Relaxed structures: ReSi on Ge(111)

The contact is strained to fit the semiconductor's face, in one or more orientations, and the learned potential PET-MAD chose the terminations. DFT then relaxed each cell, with the semiconductor's middle held.

A periodic cell with two interfaces (Ge47Re19Si19), relaxed in r2SCAN:
85
Lattice="0 6.9512 0 -6.0199 -3.4756 0 1.9796 3.4602 38.3029" pbc="T T T"
Ge -4.013 0 1.229
Ge -2.007 3.476 1.229
Ge 0 6.951 1.229
Ge -2.007 1.158 2.048
Ge -4.013 4.634 2.048
Ge 0 4.634 2.048
Ge -2.007 1.159 4.506
Ge -4.013 4.634 4.506
Ge 0 4.634 4.506
Ge -4.013 2.317 5.325
Ge 0 2.317 5.325
Ge -2.007 5.793 5.325
Ge -4.01 2.322 7.77
Ge 0.003 2.321 7.778
Ge -2.004 5.797 7.805
Ge -4.015 0.012 8.604
Ge -1.998 3.458 8.607
Ge 0.029 6.956 8.607
Ge -4.034 0.048 11.061
Ge -2.013 3.431 11.065
Ge 0.076 6.974 11.065
Ge -1.966 1.091 12.001
Ge -3.932 4.691 12.003
Ge -0.042 4.655 12.005
Si -4.383 0.385 14.21
Si -2.174 2.963 14.215
Si 0.51 7.072 14.216
Re -1.875 0.544 14.576
Re -0.609 4.829 14.579
Re -3.56 5.055 14.58
Si -0.015 2.311 15.296
Re -4.027 2.319 15.84
Si -3.39 -0.001 16.576
Si -2.336 4.03 16.581
Si -0.343 6.392 16.588
Re -1.492 1.48 17.243
Re -0.001 4.007 17.237
Re -4.566 4.939 17.26
Si -4.027 2.309 18.211
Re -2.029 5.788 18.576
Si -4.381 -0.532 19.23
Si -1.42 3.429 19.201
Si -0.286 7.506 19.194
Re -2.516 1.412 19.977
Re -4.019 4.059 19.977
Re 0.463 4.911 19.961
Si -2.013 5.773 20.901
Re -0.025 2.297 21.329
Si -4.278 0.565 21.907
Si -2.414 2.976 21.924
Si 0.591 6.851 21.913
Re -0.576 4.841 22.646
Re -1.964 0.549 22.652
Re -3.562 4.998 22.656
Si -0.018 2.295 23.713
Re -4.038 2.31 23.87
Si -3.452 -0.021 24.556
Si -2.319 3.981 24.557
Si -0.327 6.419 24.556
Re -1.573 1.4 25.419
Re -0.016 4.088 25.429
Re -4.487 4.887 25.434
Ge -4.023 2.304 26.369
Ge -2.008 5.78 26.601
Ge 1.284 3.032 27.402
Ge -1.306 3.054 27.4
Ge -0.051 7.774 27.403
Ge -4.047 -0.025 29.713
Ge -2.023 3.469 29.708
Ge -0.038 6.952 29.705
Ge -2.026 1.15 30.52
Ge -4.036 4.614 30.522
Ge -0.018 4.616 30.519
Ge -2.034 1.143 32.978
Ge -4.04 4.619 32.978
Ge -0.027 4.619 32.978
Ge -4.04 2.302 33.797
Ge -0.027 2.302 33.797
Ge -2.034 5.777 33.797
Ge -4.04 2.302 36.255
Ge -0.027 2.302 36.255
Ge -2.034 5.777 36.255
Ge -4.04 -0.015 37.074
Ge -2.034 3.46 37.074
Ge -0.027 6.936 37.074

A periodic cell with two interfaces (Ge73Re42Si42), relaxed in r2SCAN:
157
Lattice="0 6.9512 0 -10.0333 -3.4756 0 3.4563 0.321 40.3606" pbc="T T T"
Ge -8.027 0 1.229
Ge -4.013 0 1.229
Ge 0 0 1.229
Ge -6.02 3.476 1.229
Ge -2.007 3.476 1.229
Ge -8.027 -2.317 2.048
Ge -6.02 1.159 2.048
Ge -2.007 1.159 2.048
Ge -4.013 4.634 2.048
Ge 0 4.634 2.048
Ge -8.027 -2.317 4.506
Ge -6.02 1.159 4.506
Ge -2.007 1.159 4.506
Ge -4.013 4.634 4.506
Ge 0 4.634 4.506
Ge -6.02 -1.159 5.325
Ge -8.027 2.317 5.325
Ge -4.013 2.317 5.325
Ge 0 2.317 5.325
Ge -2.007 5.793 5.325
Ge -6.12 -1.192 7.738
Ge -2.029 5.802 7.708
Ge -3.937 2.34 7.817
Ge 0.03 2.33 7.821
Ge -8.145 2.318 7.904
Ge -4.08 -0.114 8.508
Ge -5.997 3.422 8.702
Ge -1.91 3.556 8.687
Ge -8.024 -0.019 8.796
Ge -0.222 0.043 8.862
Ge -2.982 1.533 10.64
Ge -6.563 -2.156 10.764
Ge 0.323 4.922 10.776
Ge -3.847 -1.056 10.861
Si -2.255 4.018 11.153
Re -8.029 -0.212 11.397
Re -1.257 -0.171 11.409
Re -4.698 3.234 11.472
Si -5.956 1.049 11.612
Si 0.772 1.095 11.627
Re -3.899 0.599 12.877
Re -0.605 4.166 12.928
Re -7.283 -2.764 13.011
Si -8.124 1.761 13.009
Si -1.422 1.756 13.015
Si -4.835 -1.845 13.166
Si -8.771 -0.922 13.831
Si -5.452 2.474 13.788
Si -2.08 5.919 13.816
Re 0.24 -0.111 14.014
Re -6.468 -0.048 13.966
Re -3.151 3.265 14.037
Re -4.009 -1.045 15.302
Re -0.643 2.434 15.285
Re -7.34 2.462 15.302
Si -6.453 -2.08 15.412
Si -3.117 1.31 15.391
Si 0.221 4.825 15.378
Si -5.803 0.737 16.242
Si -2.457 4.205 16.226
Si 0.864 0.746 16.266
Re -8.108 -0.169 16.407
Re -1.428 -0.223 16.376
Re -4.776 3.257 16.399
Re -7.23 -2.768 17.653
Si -4.786 -1.685 17.737
Re -3.888 0.703 17.661
Si -8.14 1.812 17.749
Si -1.446 1.788 17.721
Re -0.546 4.173 17.65
Si -2.077 -1.067 18.609
Si -5.418 2.404 18.628
Si 1.27 2.399 18.617
Re -6.454 -0.117 18.745
Re 0.217 -0.114 18.731
Re -3.114 3.374 18.716
Re -3.995 -1.024 20.001
Re -7.351 2.439 19.998
Re -0.667 2.445 19.991
Si -6.441 -2.13 20.073
Si -3.102 1.366 20.075
Si 0.239 4.827 20.079
Si -5.824 0.741 20.981
Si 0.859 0.736 20.962
Si -2.472 4.22 20.969
Re -8.122 -0.242 21.064
Re -1.433 -0.202 21.088
Re -4.771 3.267 21.086
Re -7.247 -2.792 22.329
Re -3.878 0.715 22.345
Si -4.777 -1.669 22.427
Si -1.43 1.802 22.444
Re -0.534 4.183 22.35
Si 1.895 5.24 22.412
Si -2.038 -1.059 23.344
Si -5.378 2.422 23.331
Si 1.284 2.409 23.324
Re -6.454 -0.125 23.415
Re 0.237 -0.11 23.442
Re -3.08 3.398 23.433
Re -3.984 -1 24.697
Re -7.35 2.418 24.657
Re -0.657 2.463 24.733
Si -6.483 -2.132 24.769
Si -3.095 1.389 24.794
Si 0.277 4.817 24.82
Si -5.819 0.73 25.65
Si 0.908 0.762 25.648
Si -2.458 4.24 25.724
Re -1.395 -0.253 25.837
Re 1.942 3.183 25.83
Re -4.762 3.315 25.766
Si -4.961 -1.547 27.005
Re -7.178 -2.9 27.067
Re -3.894 0.738 27.086
Si -1.627 1.895 27.061
Si 2.164 5.172 27.1
Re -0.545 4.183 27.163
Ge 0.255 -0.378 27.874
Ge -4.137 3.042 28.22
Ge -7.54 -0.855 28.37
Ge -5.642 0.724 29.076
Ge -2.854 -0.078 29.198
Ge -2.277 4.398 29.177
Ge -6.366 3.16 29.314
Ge 0.366 3.153 29.419
Ge -0.609 0.89 29.749
Ge -4.546 0.285 31.518
Ge -2.518 3.825 31.643
Ge -6.573 3.742 31.712
Ge 1.339 3.778 31.687
Ge -0.513 0.293 32.041
Ge -4.554 -2.009 32.499
Ge -6.577 1.419 32.52
Ge -2.589 1.497 32.556
Ge 1.506 1.492 32.612
Ge -0.577 4.902 32.644
Ge -4.57 -1.996 35.036
Ge -6.577 1.48 35.036
Ge -2.564 1.479 35.036
Ge 1.45 1.479 35.036
Ge -0.557 4.955 35.036
Ge -6.577 -0.838 35.855
Ge -2.564 -0.838 35.855
Ge -4.57 2.638 35.855
Ge -0.557 2.638 35.855
Ge 1.45 6.114 35.855
Ge -6.577 -0.838 38.313
Ge -2.564 -0.838 38.313
Ge -4.57 2.638 38.313
Ge -0.557 2.638 38.313
Ge 1.45 6.114 38.313
Ge -4.57 0.321 39.132
Ge -0.557 0.321 39.132
Ge -6.577 3.797 39.132
Ge -2.564 3.797 39.132
Ge 1.45 3.797 39.132
